Relaxed structures from a DFT study of the 180° domain wall on (10-10) in wurtzite Al0.750Ga0.250N

They can include metastable forms and reference structures, such as a clean host or a free molecule. Learned potentials proposed many of the starting structures, and made any amorphous part.

The alloy with the wall at one place (81 Al, 27 Ga and 108 N atoms), relaxed in r2SCAN+rVV10:
216
Lattice="10.0618 0 0.0008 0 9.3615 -0.0006 0.0014 1.5603 24.391" pbc="T T T"
N 2.773 2.221 0.936
N 2.774 5.411 0.933
Al 4.697 5.381 0.947
N 7.735 5.375 0.917
N 7.816 8.458 0.926
Al 9.731 2.243 0.958
Al 4.685 2.251 0.956
N 7.817 2.288 0.974
Ga 9.727 5.376 0.956
N 2.776 8.492 1.004
Al 4.69 8.494 0.959
Al 9.731 8.502 0.951
N 0.267 0.691 1.828
Al 2.162 0.695 1.821
N 5.249 0.695 1.831
Ga 7.19 0.682 1.816
Ga 2.172 3.816 1.826
N 5.28 3.814 1.823
Al 7.181 3.83 1.81
Al 2.161 6.933 1.819
N 5.313 6.936 1.784
Al 7.196 6.93 1.803
N 0.275 6.97 1.845
N 0.238 3.781 1.851
N 2.771 0.731 3.616
Al 4.666 0.703 3.628
N 7.835 0.662 3.646
Al 9.721 0.701 3.629
Al 4.68 3.816 3.63
Al 9.707 3.814 3.64
N 7.812 3.856 3.597
N 2.737 6.893 3.615
Ga 4.683 6.925 3.625
N 7.796 6.928 3.607
Al 9.698 6.929 3.63
N 2.788 3.82 3.677
N 0.263 2.26 4.521
Al 2.166 2.262 4.534
N 5.235 2.257 4.527
Ga 7.19 2.261 4.518
N 0.251 5.372 4.522
Al 2.154 5.367 4.54
Al 7.209 5.382 4.52
N 0.193 8.493 4.52
Ga 2.14 8.495 4.524
N 5.319 8.53 4.5
Al 7.218 8.48 4.521
N 5.311 5.335 4.553
N 2.747 2.256 6.336
Al 4.646 2.271 6.32
N 7.858 2.266 6.332
Al 9.744 2.264 6.325
N 2.766 5.377 6.33
Al 4.669 5.366 6.328
N 7.826 5.409 6.305
Al 9.723 5.372 6.323
Ga 4.675 8.487 6.328
N 7.81 8.451 6.317
Al 9.708 8.489 6.324
N 2.732 8.492 6.371
N 0.258 0.69 7.187
Al 2.152 0.7 7.231
N 5.259 0.741 7.205
Ga 7.197 0.69 7.228
N 0.262 3.822 7.235
Al 2.169 3.821 7.235
N 5.229 3.812 7.236
Ga 7.189 3.83 7.238
N 0.271 6.932 7.189
Al 2.165 6.923 7.236
N 5.296 6.889 7.244
Al 7.194 6.924 7.227
N 2.709 0.697 9.035
Ga 4.666 0.708 9.043
Ga 9.715 0.702 9.04
N 2.772 3.819 9.029
Al 4.674 3.822 9.042
Al 9.724 3.82 9.037
N 2.774 6.927 9.029
Al 4.682 6.915 9.031
N 7.752 6.924 9.03
Ga 9.706 6.922 9.033
N 7.765 0.695 9.083
N 7.822 3.825 9.077
Al 2.161 2.269 9.919
Al 7.194 2.27 9.936
Al 2.177 5.373 9.931
N 5.28 5.369 9.942
Al 7.185 5.374 9.944
Al 2.161 8.483 9.913
N 5.304 8.459 9.907
Al 7.19 8.482 9.928
N 0.273 2.294 9.953
N 5.301 2.298 9.959
N 0.28 5.342 9.957
N 0.278 8.489 9.975
N 2.797 2.292 11.695
Al 4.683 2.273 11.746
N 7.828 2.297 11.712
Al 9.712 2.262 11.74
N 2.786 5.378 11.732
Al 4.681 5.367 11.748
N 7.814 5.374 11.738
Al 9.71 5.374 11.744
N 2.74 8.456 11.705
Ga 4.676 8.484 11.748
N 7.819 8.452 11.71
Al 9.709 8.487 11.757
N 0.269 3.816 12.568
Al 2.185 3.819 12.584
N 5.284 3.816 12.609
Al 7.206 3.82 12.599
N 0.238 6.927 12.614
Al 2.16 6.921 12.593
N 5.3 6.895 12.625
Al 7.215 6.925 12.604
N 0.183 10.061 12.626
Ga 2.182 10.066 12.592
N 5.239 10.091 12.636
Ga 7.234 10.059 12.601
Ga 0.343 3.796 14.505
N 2.328 3.767 14.454
Al 5.378 3.796 14.492
N 7.3 3.77 14.477
Al 5.391 6.949 14.5
Al 0.351 6.954 14.498
N 2.266 6.976 14.469
N 7.306 6.977 14.484
Al 0.335 10.051 14.506
N 2.254 10.061 14.532
Al 5.373 10.056 14.512
N 7.287 10.055 14.542
Ga 2.886 5.376 15.344
N 4.825 5.376 15.327
Al 2.885 2.245 15.373
N 4.779 2.249 15.381
Al 7.894 2.247 15.38
N 9.782 2.215 15.407
Ga 7.915 5.371 15.352
N 9.854 5.408 15.389
Al 2.876 8.502 15.354
N 4.769 8.494 15.37
Al 7.912 8.503 15.367
N 9.801 8.496 15.373
N 2.258 8.533 17.142
Al 0.361 2.244 17.187
N 2.262 2.249 17.171
Al 5.391 2.241 17.176
N 7.295 2.256 17.184
N 2.254 5.34 17.184
N 7.335 5.332 17.201
Al 0.367 5.366 17.185
Ga 5.401 5.366 17.181
Al 0.363 8.511 17.166
Al 5.392 8.513 17.167
N 7.287 8.536 17.151
N 9.862 6.942 18.039
Al 2.856 3.8 18.07
N 4.745 3.768 18.054
Al 7.929 3.791 18.079
N 9.827 3.806 18.073
Ga 2.88 6.944 18.071
Ga 7.913 6.949 18.08
N 4.832 6.978 18.09
Al 2.872 10.058 18.062
N 4.78 10.055 18.076
Al 7.903 10.061 18.071
N 9.809 10.053 18.076
N 2.25 10.012 19.848
Al 0.349 3.804 19.877
N 2.248 3.846 19.855
Ga 5.408 3.806 19.875
N 7.364 3.809 19.879
Ga 0.366 6.942 19.894
N 2.307 6.94 19.923
N 7.292 6.936 19.923
Al 5.391 6.95 19.89
Al 5.398 10.042 19.871
Al 0.347 10.054 19.873
N 7.302 10.052 19.866
N 4.754 5.402 20.746
Ga 2.877 2.249 20.761
N 4.823 2.209 20.803
Al 7.919 2.238 20.765
N 9.821 2.247 20.777
N 9.813 5.335 20.8
Al 2.868 5.369 20.777
Al 7.924 5.375 20.766
Al 2.891 8.5 20.776
N 4.792 8.505 20.787
Al 7.895 8.504 20.778
N 9.786 8.536 20.796
N 7.32 5.408 22.546
Al 0.351 2.25 22.586
Al 5.404 2.238 22.6
N 7.294 2.213 22.553
N 2.23 2.282 22.592
Al 0.374 5.366 22.59
N 2.271 5.373 22.582
Ga 5.385 5.378 22.585
Al 0.35 8.503 22.58
N 2.239 8.463 22.551
Al 5.4 8.505 22.59
N 7.292 8.497 22.572
Ga 7.896 3.813 23.433
Al 2.861 6.936 23.441
Al 7.895 6.947 23.434
N 9.812 6.934 23.406
Al 7.902 10.039 23.442
Al 2.858 3.816 23.451
N 4.783 3.775 23.464
N 9.885 3.811 23.473
N 4.776 6.975 23.461
Ga 2.846 10.049 23.453
N 4.84 10.053 23.475
N 9.827 10.054 23.454

The alloy with the wall at one place (81 Al, 27 Ga and 108 N atoms), relaxed in r2SCAN+rVV10:
216
Lattice="10.0618 0 -0.0008 0 9.3615 -0.0006 -0.0026 1.5604 24.3908" pbc="T T T"
N 2.75 2.297 0.924
Al 4.666 2.268 0.946
N 7.795 2.295 0.925
Al 9.709 2.273 0.948
N 7.731 8.449 0.907
N 2.757 8.45 0.921
Al 4.68 8.477 0.938
N 2.771 5.375 0.987
Al 4.686 5.375 0.959
N 7.805 5.38 0.985
Al 9.724 5.371 0.955
Ga 9.715 8.477 0.955
N 0.204 0.727 1.839
Ga 2.143 0.692 1.793
N 5.233 0.696 1.774
Ga 7.172 0.694 1.799
N 0.258 3.817 1.822
Al 2.147 3.822 1.811
N 5.289 3.813 1.818
Al 7.183 3.822 1.807
Al 2.165 6.928 1.826
N 5.278 6.93 1.828
Al 7.173 6.926 1.824
N 0.277 6.895 1.856
N 2.722 0.653 3.64
Ga 4.656 0.685 3.627
N 7.804 0.658 3.642
Al 9.692 0.686 3.634
Al 4.666 3.832 3.615
Al 9.696 3.83 3.614
N 2.771 3.853 3.595
N 7.801 3.855 3.596
N 2.762 6.937 3.631
Al 4.667 6.922 3.623
N 7.798 6.931 3.621
Al 9.698 6.925 3.636
N 0.197 2.263 4.487
Ga 2.147 2.267 4.527
N 5.225 2.295 4.538
Ga 7.176 2.266 4.522
N 0.248 5.372 4.53
Al 2.156 5.378 4.515
N 5.28 5.375 4.518
Al 7.186 5.38 4.515
N 0.228 8.486 4.526
Al 2.128 8.477 4.519
N 5.316 8.45 4.497
Al 7.202 8.476 4.527
Al 4.666 2.269 6.339
Ga 9.694 2.263 6.342
N 2.781 5.338 6.297
Al 4.684 5.364 6.32
N 7.784 5.365 6.314
Al 9.689 5.371 6.32
N 2.723 8.527 6.3
Ga 4.672 8.484 6.324
N 7.784 8.491 6.331
Al 9.688 8.488 6.325
N 2.765 2.253 6.373
N 7.753 2.263 6.372
N 0.249 0.652 7.237
Al 2.138 0.694 7.221
N 5.301 0.725 7.206
Al 7.187 0.69 7.221
Al 2.16 3.818 7.222
N 5.275 3.819 7.229
Al 7.17 3.825 7.229
N 0.179 6.927 7.229
Ga 2.13 6.926 7.21
N 5.293 6.893 7.247
Al 7.193 6.923 7.214
N 0.265 3.863 7.251
N 2.707 0.69 9.023
Ga 4.653 0.699 9.042
N 7.817 0.73 9.004
Al 9.705 0.685 9.029
N 2.792 3.781 9.001
Al 4.681 3.818 9.032
N 7.794 3.819 9.019
Al 9.687 3.829 9.034
Al 4.673 6.922 9.036
N 7.804 6.891 9.006
Al 9.689 6.927 9.045
N 2.789 6.967 9.036
N 0.236 2.26 9.848
Al 2.152 2.257 9.877
N 5.294 2.288 9.914
Al 7.209 2.264 9.894
N 0.189 5.374 9.928
Ga 2.184 5.365 9.902
N 5.261 5.372 9.898
Al 7.185 5.362 9.891
N 0.221 8.488 9.904
Al 2.148 8.496 9.895
N 5.228 8.46 9.929
Ga 7.211 8.495 9.886
N 2.29 2.286 11.746
Ga 0.306 2.257 11.793
Al 5.381 2.257 11.788
N 7.308 2.257 11.783
N 7.266 5.336 11.767
Al 0.339 5.378 11.805
N 2.252 5.371 11.842
Al 5.35 5.376 11.784
Al 0.332 8.487 11.792
N 2.248 8.463 11.769
Al 5.361 8.489 11.802
N 7.27 8.525 11.822
N 4.749 3.809 12.621
Al 7.89 3.812 12.646
Al 2.863 3.808 12.656
N 9.772 3.853 12.686
Al 2.861 6.938 12.66
N 4.757 6.933 12.664
Ga 7.896 6.919 12.657
N 9.836 6.934 12.672
N 9.778 10.016 12.688
Ga 2.87 10.057 12.653
N 4.814 10.06 12.664
Al 7.885 10.07 12.662
N 2.231 3.766 14.443
N 2.245 6.977 14.45
Al 0.333 3.809 14.472
Ga 5.394 3.801 14.461
N 7.345 3.812 14.457
Al 0.356 6.938 14.473
Al 5.366 6.947 14.463
N 7.256 6.894 14.492
Al 0.347 10.055 14.476
N 2.238 10.057 14.502
Al 5.374 10.055 14.472
N 7.27 10.1 14.45
N 4.777 5.4 15.339
Al 2.846 2.248 15.374
N 4.745 2.218 15.386
N 9.8 2.246 15.366
Al 7.898 2.259 15.365
Ga 2.84 5.369 15.362
Al 7.911 5.364 15.362
N 9.818 5.379 15.36
Al 2.858 8.502 15.37
N 4.763 8.501 15.355
Ga 7.893 8.501 15.361
N 9.847 8.496 15.372
N 7.262 2.288 17.142
Al 5.362 2.243 17.171
Al 0.353 2.252 17.159
N 2.253 2.256 17.171
N 7.327 5.334 17.151
Al 0.345 5.365 17.16
N 2.24 5.365 17.216
Ga 5.382 5.368 17.173
Al 0.376 8.504 17.164
N 2.272 8.499 17.172
Al 5.341 8.511 17.16
N 7.229 8.502 17.175
N 9.786 3.806 18.026
N 9.852 6.941 18.026
N 4.738 6.969 18.045
Al 2.86 3.803 18.073
N 4.755 3.772 18.087
Al 7.889 3.801 18.07
Al 2.849 6.937 18.07
Ga 7.908 6.933 18.069
Al 2.854 10.062 18.073
N 4.76 10.059 18.079
Ga 7.895 10.069 18.079
N 9.855 10.055 18.07
Ga 0.348 3.8 19.871
N 2.299 3.802 19.873
Al 5.371 3.794 19.872
N 7.283 3.807 19.865
Ga 0.357 6.942 19.883
N 2.311 6.938 19.881
Ga 5.369 6.947 19.878
N 7.321 6.935 19.917
Al 0.35 10.059 19.88
N 2.255 10.063 19.871
Al 5.358 10.063 19.878
N 7.258 10.062 19.914
N 4.748 5.335 20.749
Al 2.869 2.248 20.775
N 9.776 2.217 20.793
N 4.771 2.252 20.784
Al 7.876 2.256 20.779
Al 2.864 5.365 20.76
Al 7.892 5.357 20.762
N 9.778 5.37 20.811
Al 2.86 8.51 20.764
N 4.748 8.538 20.801
Al 7.892 8.509 20.771
N 9.784 8.534 20.789
N 2.233 5.334 22.542
N 2.224 8.537 22.541
N 7.257 8.531 22.545
N 2.239 2.249 22.571
Al 5.372 2.246 22.587
Al 0.343 2.252 22.583
N 7.268 2.26 22.578
N 7.315 5.331 22.552
Al 0.344 5.366 22.596
Ga 5.378 5.362 22.586
Al 0.34 8.502 22.58
Al 5.371 8.513 22.585
Al 2.839 3.803 23.435
Al 7.894 3.799 23.442
Ga 2.821 6.939 23.435
Ga 7.871 6.943 23.436
Al 2.848 10.058 23.433
N 4.77 10.056 23.447
Al 7.868 10.061 23.429
N 9.785 10.056 23.409
N 4.753 3.774 23.463
N 9.817 3.805 23.453
N 9.871 6.939 23.465
N 4.814 6.969 23.475

The alloy with the wall at one place (81 Al, 27 Ga and 108 N atoms), relaxed in r2SCAN+rVV10:
216
Lattice="10.0618 0 0 0 9.3615 0 -0.0046 1.5589 24.3909" pbc="T T T"
N 2.749 2.295 0.924
Al 4.666 2.267 0.945
N 7.795 2.294 0.923
Al 9.709 2.272 0.949
N 2.757 8.45 0.921
N 7.73 8.447 0.906
Al 4.679 8.476 0.938
N 2.77 5.373 0.987
Al 4.685 5.373 0.958
N 7.805 5.378 0.983
Al 9.723 5.37 0.956
Ga 9.714 8.476 0.955
N 0.203 0.726 1.838
Ga 2.142 0.69 1.793
N 5.233 0.696 1.772
Ga 7.171 0.693 1.796
N 0.257 3.816 1.822
Al 2.145 3.82 1.81
N 5.288 3.812 1.816
Al 7.182 3.821 1.804
Al 2.164 6.927 1.826
N 5.277 6.928 1.826
Al 7.172 6.925 1.821
N 0.276 6.895 1.856
N 2.722 0.652 3.642
Ga 4.657 0.684 3.628
N 7.804 0.657 3.639
Al 9.692 0.684 3.637
Al 4.665 3.832 3.613
Al 9.696 3.829 3.617
N 2.769 3.851 3.595
N 7.8 3.854 3.593
N 2.76 6.936 3.633
Al 4.666 6.92 3.622
N 7.798 6.929 3.618
Al 9.698 6.924 3.638
N 0.196 2.261 4.487
Ga 2.142 2.265 4.524
N 5.223 2.296 4.537
Ga 7.172 2.265 4.514
N 0.245 5.372 4.53
Al 2.151 5.376 4.509
N 5.278 5.373 4.517
Al 7.181 5.379 4.508
N 5.316 8.448 4.491
N 0.226 8.485 4.529
Al 2.124 8.476 4.516
Al 7.2 8.475 4.518
Al 4.657 2.272 6.342
Ga 9.69 2.256 6.35
N 2.786 5.333 6.294
Al 4.679 5.361 6.325
N 7.787 5.364 6.307
Al 9.68 5.373 6.327
N 2.73 8.525 6.3
Ga 4.668 8.48 6.322
N 7.79 8.491 6.323
Al 9.685 8.488 6.338
N 2.769 2.255 6.375
N 7.761 2.261 6.366
N 0.249 0.652 7.219
Al 2.162 0.694 7.209
N 5.285 0.724 7.163
Al 7.192 0.687 7.184
Al 2.162 3.817 7.2
N 5.264 3.817 7.207
Al 7.183 3.824 7.197
N 0.248 3.859 7.214
N 0.16 6.926 7.215
Ga 2.157 6.921 7.179
N 5.283 6.891 7.212
Al 7.208 6.923 7.186
Al 0.344 0.688 9.098
N 2.273 0.693 9.095
Ga 5.346 0.693 9.1
N 7.329 0.723 9.054
Al 0.33 3.822 9.094
N 2.246 3.785 9.076
Al 5.377 3.819 9.089
N 7.297 3.815 9.078
Al 0.318 6.926 9.098
Al 5.38 6.922 9.09
N 7.298 6.897 9.068
N 2.227 6.957 9.108
Al 2.865 2.254 9.943
Al 7.895 2.263 9.937
N 9.781 2.253 9.913
Al 7.895 5.359 9.949
Ga 7.909 8.495 9.95
N 4.752 2.294 9.98
Ga 2.869 5.367 9.968
N 4.811 5.372 9.964
N 9.794 5.37 9.978
N 4.747 8.449 9.979
Al 2.853 8.495 9.955
N 9.849 8.493 9.978
N 2.285 2.284 11.737
N 7.297 2.256 11.745
N 7.271 5.334 11.737
N 2.254 8.462 11.749
Ga 0.344 2.253 11.763
Al 5.392 2.258 11.759
Al 0.35 5.375 11.774
N 2.244 5.369 11.817
Al 5.377 5.374 11.768
Al 0.361 8.488 11.777
Al 5.368 8.484 11.77
N 7.255 8.524 11.781
N 4.76 3.809 12.622
Al 7.891 3.807 12.648
Al 2.862 3.811 12.667
N 9.783 3.847 12.68
Al 2.86 6.932 12.668
N 4.768 6.929 12.662
Ga 7.897 6.923 12.658
N 9.848 6.934 12.669
N 9.786 10.015 12.685
Ga 2.875 10.054 12.668
N 4.828 10.058 12.658
Al 7.88 10.067 12.657
N 2.233 3.765 14.447
N 7.274 10.098 14.445
Al 0.333 3.807 14.466
Ga 5.394 3.799 14.457
N 7.348 3.809 14.454
Al 0.356 6.936 14.468
Al 5.367 6.946 14.458
N 7.26 6.893 14.488
N 2.248 6.975 14.452
Al 0.344 10.054 14.47
N 2.24 10.055 14.506
Al 5.377 10.053 14.465
N 4.78 5.4 15.339
Al 2.849 2.247 15.377
N 4.747 2.215 15.385
N 9.803 2.245 15.367
Al 7.902 2.257 15.363
Ga 2.844 5.367 15.366
Al 7.915 5.362 15.36
N 9.82 5.377 15.36
Al 2.861 8.5 15.373
N 4.766 8.5 15.354
Ga 7.897 8.5 15.36
N 9.849 8.494 15.372
N 7.264 2.286 17.14
N 7.329 5.333 17.148
Al 5.364 2.241 17.169
Al 0.354 2.25 17.158
N 2.254 2.255 17.172
Al 0.347 5.364 17.158
N 2.241 5.364 17.218
Ga 5.384 5.367 17.172
Al 0.378 8.502 17.162
N 2.274 8.498 17.173
Al 5.343 8.51 17.159
N 7.231 8.5 17.173
N 9.787 3.804 18.026
N 9.854 6.939 18.026
N 4.74 6.968 18.044
Al 2.861 3.801 18.074
N 4.756 3.77 18.086
Al 7.891 3.8 18.068
Al 2.851 6.935 18.071
Ga 7.909 6.932 18.068
Al 2.856 10.06 18.074
N 4.761 10.057 18.078
Ga 7.897 10.068 18.078
N 9.857 10.054 18.071
Ga 0.349 3.799 19.87
N 2.3 3.8 19.873
Al 5.372 3.792 19.871
N 7.284 3.805 19.863
Ga 0.358 6.941 19.882
N 2.312 6.937 19.882
Ga 5.37 6.946 19.878
N 7.322 6.933 19.915
Al 0.351 10.058 19.879
N 2.256 10.061 19.872
Al 5.359 10.061 19.877
N 7.259 10.06 19.912
N 4.749 5.333 20.748
Al 2.87 2.246 20.775
N 9.777 2.215 20.793
N 4.772 2.25 20.783
Al 7.877 2.255 20.778
Al 2.865 5.363 20.76
Al 7.893 5.356 20.76
N 9.779 5.369 20.811
Al 2.861 8.509 20.764
N 4.749 8.537 20.801
Al 7.892 8.508 20.77
N 9.785 8.533 20.789
N 2.234 5.333 22.542
N 2.225 8.536 22.541
N 7.258 8.53 22.544
N 2.239 2.248 22.57
Al 5.373 2.245 22.587
Al 0.344 2.251 22.582
N 7.268 2.259 22.577
N 7.315 5.33 22.55
Al 0.345 5.365 22.596
Ga 5.378 5.361 22.586
Al 0.341 8.501 22.579
Al 5.372 8.511 22.584
Al 2.839 3.802 23.434
Al 7.894 3.798 23.44
Ga 2.821 6.938 23.435
Ga 7.871 6.941 23.435
Al 2.848 10.057 23.433
N 4.77 10.055 23.446
Al 7.868 10.059 23.427
N 9.785 10.055 23.409
N 4.753 3.773 23.462
N 9.817 3.804 23.454
N 9.871 6.938 23.466
N 4.814 6.968 23.474

The alloy with the wall at one place (81 Al, 27 Ga and 108 N atoms), relaxed in r2SCAN+rVV10:
216
Lattice="10.0618 0 0 0 9.3615 0 -0.0046 1.5589 24.3909" pbc="T T T"
N 2.762 2.297 0.929
N 7.807 2.296 0.928
N 7.743 8.449 0.91
N 2.77 8.451 0.926
Al 4.692 8.478 0.942
Al 4.678 2.269 0.95
Al 9.721 2.274 0.951
N 2.783 5.375 0.992
Al 4.697 5.375 0.963
N 7.817 5.381 0.987
Al 9.736 5.371 0.959
Ga 9.727 8.477 0.958
N 0.216 0.728 1.841
Ga 2.155 0.692 1.798
N 5.246 0.697 1.778
Ga 7.185 0.695 1.801
N 0.27 3.818 1.825
Al 2.159 3.822 1.815
N 5.301 3.814 1.822
Al 7.195 3.823 1.81
Al 2.177 6.929 1.831
N 5.29 6.931 1.832
Al 7.185 6.927 1.827
N 0.289 6.896 1.859
N 2.735 0.654 3.645
Ga 4.668 0.685 3.631
N 7.817 0.658 3.644
Al 9.704 0.687 3.637
Al 4.678 3.833 3.618
Al 9.708 3.831 3.618
N 2.783 3.854 3.6
N 7.813 3.856 3.598
N 2.774 6.938 3.636
Al 4.679 6.923 3.626
N 7.811 6.932 3.623
Al 9.71 6.926 3.64
N 0.21 2.264 4.49
Ga 2.16 2.268 4.534
N 5.237 2.297 4.543
Ga 7.189 2.266 4.524
N 0.26 5.373 4.533
Al 2.169 5.379 4.52
N 5.293 5.376 4.522
Al 7.199 5.381 4.519
N 0.24 8.487 4.528
Al 2.141 8.477 4.525
N 5.328 8.451 4.501
Al 7.215 8.477 4.529
Al 4.678 2.27 6.342
Ga 9.705 2.263 6.343
N 2.794 5.339 6.302
Al 4.695 5.365 6.322
N 7.797 5.366 6.316
Al 9.701 5.372 6.323
N 2.735 8.528 6.307
Ga 4.683 8.484 6.327
N 7.796 8.492 6.332
Al 9.699 8.49 6.326
N 2.778 2.254 6.379
N 7.765 2.264 6.373
N 0.261 0.653 7.241
Al 2.151 0.696 7.232
N 5.315 0.725 7.208
Al 7.204 0.69 7.227
Al 2.176 3.819 7.234
N 5.288 3.821 7.234
Al 7.186 3.827 7.234
N 0.194 6.93 7.229
Ga 2.148 6.926 7.222
Al 7.208 6.925 7.221
N 0.278 3.861 7.252
N 5.305 6.892 7.253
N 2.711 0.69 9.034
Ga 4.664 0.698 9.035
N 7.824 0.731 9.007
Al 9.724 0.688 9.032
N 2.798 3.787 9.013
Al 4.695 3.824 9.033
N 7.8 3.817 9.021
Al 9.704 3.822 9.028
Al 4.691 6.919 9.037
N 7.809 6.896 9.011
Al 9.702 6.933 9.036
N 2.796 6.964 9.047
N 0.268 2.261 9.885
Al 2.161 2.261 9.916
N 5.303 2.288 9.941
Al 7.196 2.263 9.909
N 0.21 5.375 9.935
Ga 2.159 5.367 9.94
N 5.288 5.374 9.941
Al 7.193 5.363 9.918
N 0.245 8.489 9.935
Al 2.148 8.494 9.927
Ga 7.196 8.499 9.917
N 5.256 8.46 9.953
N 2.795 2.295 11.701
Al 4.689 2.259 11.729
N 7.755 2.253 11.712
Ga 9.697 2.255 11.735
N 7.826 5.336 11.698
Al 4.68 5.377 11.744
Al 9.712 5.378 11.742
N 2.782 8.458 11.707
Al 4.667 8.489 11.747
Al 9.721 8.488 11.745
N 2.793 5.371 11.787
N 7.839 8.534 11.754
N 0.259 3.846 12.619
Al 2.175 3.813 12.612
N 5.298 3.815 12.564
Al 7.209 3.811 12.589
N 0.246 6.931 12.605
Al 2.174 6.933 12.608
N 5.23 6.937 12.619
Ga 7.219 6.925 12.589
N 0.22 10.026 12.639
Ga 2.203 10.059 12.602
N 5.259 10.054 12.598
Al 7.187 10.068 12.595
Al 0.332 3.806 14.501
N 2.251 3.768 14.491
Ga 5.373 3.802 14.499
N 7.372 3.813 14.464
Al 0.344 6.939 14.494
Al 5.37 6.949 14.495
N 7.281 6.896 14.522
N 2.253 6.978 14.484
Al 0.353 10.058 14.512
N 2.266 10.057 14.545
Al 5.358 10.053 14.49
N 7.276 10.099 14.471
N 4.778 5.404 15.349
N 4.75 2.217 15.394
N 9.802 2.246 15.375
Al 2.863 2.25 15.383
Al 7.909 2.259 15.351
Ga 2.851 5.373 15.366
Al 7.928 5.359 15.353
N 9.822 5.378 15.364
Al 2.873 8.498 15.373
N 4.767 8.5 15.363
Ga 7.905 8.508 15.354
N 9.847 8.498 15.377
N 7.275 2.289 17.139
N 7.338 5.333 17.148
Al 5.378 2.242 17.18
Al 0.365 2.252 17.168
N 2.263 2.256 17.181
Al 0.358 5.366 17.166
N 2.249 5.367 17.225
Ga 5.396 5.369 17.184
Al 0.388 8.503 17.171
N 2.283 8.499 17.179
Al 5.354 8.512 17.169
N 7.24 8.503 17.175
N 9.796 3.807 18.03
N 9.862 6.941 18.029
N 4.75 6.97 18.05
Al 2.869 3.804 18.078
N 4.765 3.772 18.09
Al 7.9 3.801 18.069
Al 2.859 6.937 18.076
Ga 7.917 6.934 18.067
Al 2.864 10.062 18.078
N 4.771 10.06 18.083
Ga 7.905 10.07 18.078
N 9.866 10.055 18.075
Ga 0.359 3.801 19.875
N 2.31 3.802 19.879
Al 5.383 3.794 19.876
N 7.294 3.807 19.866
Ga 0.368 6.943 19.886
N 2.322 6.939 19.888
Ga 5.381 6.948 19.883
N 7.333 6.935 19.918
Al 0.361 10.059 19.883
N 2.266 10.063 19.877
Al 5.37 10.063 19.883
N 7.269 10.062 19.915
Al 2.88 2.248 20.78
N 9.787 2.217 20.797
N 4.782 2.252 20.788
Al 7.888 2.256 20.781
N 4.759 5.335 20.753
Al 2.875 5.365 20.765
Al 7.904 5.358 20.763
N 9.789 5.371 20.815
Al 2.871 8.51 20.769
N 4.76 8.539 20.805
Al 7.903 8.509 20.773
N 9.795 8.534 20.793
N 2.245 5.335 22.547
N 2.236 8.538 22.547
N 7.269 8.532 22.547
N 2.25 2.25 22.576
Al 5.384 2.247 22.591
Al 0.355 2.253 22.586
N 7.279 2.261 22.581
N 7.326 5.332 22.554
Al 0.356 5.366 22.599
Ga 5.39 5.362 22.59
Al 0.352 8.503 22.583
Al 5.383 8.513 22.589
Al 2.85 3.804 23.439
Al 7.905 3.8 23.444
Ga 2.833 6.94 23.44
Ga 7.883 6.943 23.438
Al 2.86 10.059 23.438
Al 7.879 10.061 23.431
N 9.796 10.057 23.412
N 4.765 3.774 23.467
N 9.828 3.806 23.457
N 9.882 6.94 23.469
N 4.826 6.97 23.479
N 4.781 10.057 23.451
